Computed properties of InTeBr (C2/m)

This crystal was modelled from RhTeBr (C2/m; itself a constructed crystal) by replacing Rh by In.

r2SCAN+D3(BJ): meta-GGA DFT (VASP), gave the structure
HSE06+D3(BJ): hybrid DFT (VASP), at the r2SCAN+D3(BJ) geometry
rev-vdW-DF2: plane-wave DFT (VASP), relaxed for itself
TPSS: meta-GGA DFT (VASP), at the r2SCAN+D3(BJ) geometry

Computing times, on virtual CPUs of a shared Intel Xeon server
Method | k-points | One run
r2SCAN+D3(BJ) (VASP) | 10×7×10 | 3.9 min on 16 CPUs
rev-vdW-DF2 (VASP) | 10×7×10 | 2.9 min on 4 CPUs
TPSS (VASP) | 10×7×10 | 12 min on 4 CPUs
rMS-RPBEl (VASP) | 10×7×10 | 14 min on 4 CPUs
HSE06+D3(BJ) (VASP) | 6×4×6 | 33 min on 16 CPUs
One run is the wall time to compute the 6-atom cell from scratch, at fixed geometry with those k-points, plus any analysis of its bands, orbitals and charges, which differs between methods.

Spin-orbit coupling is left out of the properties listed below, though the crystal holds Te. The formation energy's elemental references include the Br2 molecule.

The crystal is monoclinic (C2/m). Its primitive cell in fractional coordinates:
a, b, c = 4.406, 6.807, 7.471 Å; α, β, γ = 112.18°, 107.15°, 90°
Br 0.1381 0.4652 0.2762
Br 0.8619 0.5348 0.7238
In 0.2079 0.1699 0.4157
In 0.7921 0.8301 0.5843
Te 0.3921 0.1012 0.7841
Te 0.6079 0.8988 0.2159

In has 1 Br at 2.57 and 3 Te at 2.85 to 2.87 Å.

Property | Method and value
Band gap (eV) | r2SCAN+D3(BJ) gives 1.20, HSE06+D3(BJ) gives 1.57, rev-vdW-DF2 gives 0.80, TPSS gives 1.01
Formation energy (eV/atom) | r2SCAN+D3(BJ) gives −0.768, rev-vdW-DF2 gives −0.623
Volume per atom (Å³) | r2SCAN+D3(BJ) gives 32.78, rev-vdW-DF2 gives 32.42
Harmonic-mean electron mass (m_e) | r2SCAN+D3(BJ) gives 0.469, rev-vdW-DF2 gives 0.622, TPSS gives 0.473
Harmonic-mean hole mass (m_e) | r2SCAN+D3(BJ) gives 0.74, rev-vdW-DF2 gives 0.69, TPSS gives 0.72

In r2SCAN+D3(BJ) the gap is indirect; the valence edge is mainly Te p; the conduction edge is mainly In s and Te p.